Relaxed surfaces of MnTiH (P4/mmm)

Miller indices refer to the conventional cell with roughly a = 2.9 Å, c = 3.4 Å. A slab's termination, or an adsorbate's site, needn't be the most stable one. Unless it was free, the lattice is the bulk crystal's, which may come from another functional.

A (001) slab (4 H, 4 Mn and 4 Ti atoms, net moment 1.1 μB), relaxed in r2SCAN with the first 6 atoms held:
12
Lattice="2.8801 0 0 0 2.8801 0 0 0 28.1729" pbc="T T F"
H 0 0 11.199
Ti 1.44 1.44 11.199
Mn 0 0 13.124
H 0 0 15.049
Ti 1.44 1.44 15.049
Mn 0 0 16.974
H 0 0 6.772
Ti 1.44 1.44 7.404
Mn 0 0 9.282
H 0 0 18.855
Ti 1.44 1.44 18.907
Mn 0 0 20.822

A (113) slab (22 H, 22 Mn and 22 Ti atoms, net moment 7.2 μB), relaxed in r2SCAN:
66
Lattice="4.0731 0 0 0 14.4424 0 0 0 26.6419" pbc="T T F"
H 0 13.458 7.368
Ti 0 6.011 7.634
Mn 2.037 13.613 7.639
H 0 3.883 7.786
Mn 0 8.851 7.879
H 2.037 11.644 8.417
Ti 2.037 4.421 8.525
Ti 0 11.775 8.504
Mn 2.037 7.148 8.925
Mn 0 14.287 9.154
H 2.037 2.685 9.481
Ti 0 2.788 9.524
H 0 10.001 9.504
Ti 2.037 9.962 9.484
Mn 0 5.501 10.116
Mn 2.037 12.66 10.112
Ti 2.037 1.01 10.524
H 0 1.053 10.592
Ti 0 8.249 10.604
H 2.037 8.226 10.566
Mn 2.037 3.779 11.122
Mn 0 10.988 11.153
H 0 6.518 11.68
Ti 2.037 6.526 11.69
Ti 0 13.76 11.738
H 2.037 13.757 11.72
Mn 0 2.08 12.209
Mn 2.037 9.273 12.228
Ti 0 4.804 12.781
H 2.037 4.804 12.774
H 0 12.021 12.792
Ti 2.037 12.018 12.792
Mn 2.037 0.329 13.321
Mn 0 7.55 13.321
H 0 3.079 13.849
Ti 2.037 3.083 13.85
Ti 0 10.297 13.861
H 2.037 10.296 13.867
Mn 2.037 5.827 14.414
Mn 0 13.02 14.433
Ti 0 1.34 14.904
H 2.037 1.344 14.922
H 0 8.582 14.962
Ti 2.037 8.574 14.952
Mn 0 4.113 15.489
Mn 2.037 11.321 15.52
Ti 0 6.851 16.038
H 2.037 6.874 16.076
H 0 14.047 16.05
Ti 2.037 14.09 16.118
Mn 2.037 2.44 16.53
Mn 0 9.599 16.526
H 0 5.099 17.138
Ti 0 12.312 17.117
Ti 2.037 5.138 17.158
H 2.037 12.415 17.161
Mn 0 0.814 17.488
Mn 2.037 7.952 17.717
Ti 0 3.325 18.138
Ti 2.037 10.679 18.117
H 2.037 3.456 18.225
Mn 0 6.249 18.763
H 0 11.217 18.856
Mn 2.037 1.487 19.003
Ti 0 9.089 19.008
H 0 1.642 19.273

A (102) slab (16 H, 16 Mn and 16 Ti atoms, net moment 4.8 μB), relaxed in r2SCAN:
48
Lattice="2.8801 0 0 0 13.8562 0 0 0 27.5021" pbc="T T F"
H 0 10.036 7.626
Ti 1.44 11.583 7.595
Mn 0 13.793 8.143
Mn 0 6.829 8.219
H 0 3.381 8.252
Ti 1.44 9.194 8.894
Ti 1.44 2.308 8.991
H 0 1.076 9.723
Mn 0 4.502 9.735
H 0 8.056 9.786
Mn 0 11.423 9.808
Ti 1.44 13.72 10.525
Ti 1.44 6.823 10.574
Mn 0 2.121 11.344
H 0 5.613 11.349
Mn 0 9.092 11.341
H 0 12.526 11.36
Ti 1.44 4.412 12.133
Ti 1.44 11.34 12.188
H 0 3.207 12.938
Mn 0 13.612 12.929
Mn 0 6.668 12.967
H 0 10.126 12.968
Ti 1.44 2.02 13.744
Ti 1.44 8.93 13.758
H 0 0.824 14.534
Mn 0 4.282 14.536
H 0 7.743 14.564
Mn 0 11.194 14.573
Ti 1.44 13.466 15.314
Ti 1.44 6.538 15.37
H 0 12.28 16.143
Mn 0 1.858 16.161
H 0 5.337 16.153
Mn 0 8.829 16.158
Ti 1.44 4.127 16.929
Ti 1.44 11.086 16.978
H 0 2.894 17.716
Mn 0 13.383 17.694
Mn 0 6.448 17.767
H 0 9.874 17.779
Ti 1.44 8.642 18.511
Ti 1.44 1.756 18.608
Mn 0 4.121 19.283
H 0 7.569 19.25
Mn 0 11.013 19.359
H 0 0.914 19.876
Ti 1.44 13.223 19.907

A (103) slab (22 H, 22 Mn and 22 Ti atoms, net moment 1.6 μB), relaxed in r2SCAN:
66
Lattice="2.8801 0 0 0 18.9182 0 0 0 27.5929" pbc="T T F"
H 0 17.858 7.419
H 0 15.275 7.944
Mn 0 2.572 7.97
Mn 0 11.953 7.981
Ti 1.44 7.445 8.145
Ti 1.44 16.777 8.122
H 0 6.007 8.425
Ti 1.44 14.192 9.04
Mn 0 18.896 9.046
Ti 1.44 4.732 9.119
Mn 0 9.459 9.132
H 0 3.453 9.741
H 0 12.934 9.716
Ti 1.44 2.101 10.278
Mn 0 6.807 10.282
Ti 1.44 11.588 10.298
Mn 0 16.259 10.318
H 0 0.793 10.874
H 0 10.255 10.886
Ti 1.44 8.918 11.444
Mn 0 13.687 11.433
Ti 1.44 18.382 11.429
Mn 0 4.21 11.452
H 0 7.607 12.048
H 0 17.069 12.04
Mn 0 1.559 12.618
Ti 1.44 6.292 12.627
Mn 0 11.024 12.622
Ti 1.44 15.759 12.644
H 0 4.974 13.22
H 0 14.436 13.22
Ti 1.44 3.665 13.804
Mn 0 8.395 13.796
Ti 1.44 13.125 13.789
Mn 0 17.854 13.796
H 0 2.354 14.373
H 0 11.815 14.373
Ti 1.44 1.031 14.949
Mn 0 5.766 14.971
Ti 1.44 10.498 14.966
Mn 0 15.23 14.975
H 0 9.183 15.545
H 0 18.639 15.553
Ti 1.44 7.872 16.149
Mn 0 12.579 16.141
Mn 0 3.102 16.16
Ti 1.44 17.326 16.164
H 0 6.534 16.706
H 0 15.996 16.719
Mn 0 0.531 17.275
Ti 1.44 5.201 17.294
Mn 0 9.982 17.311
Ti 1.44 14.689 17.315
H 0 3.856 17.877
H 0 13.337 17.852
Mn 0 7.33 18.461
Ti 1.44 12.058 18.474
Mn 0 16.812 18.547
Ti 1.44 2.597 18.553
H 0 10.783 19.168
Ti 1.44 9.345 19.448
Ti 1.44 0.013 19.471
H 0 1.515 19.649
Mn 0 4.836 19.612
Mn 0 14.218 19.623
H 0 17.85 20.173
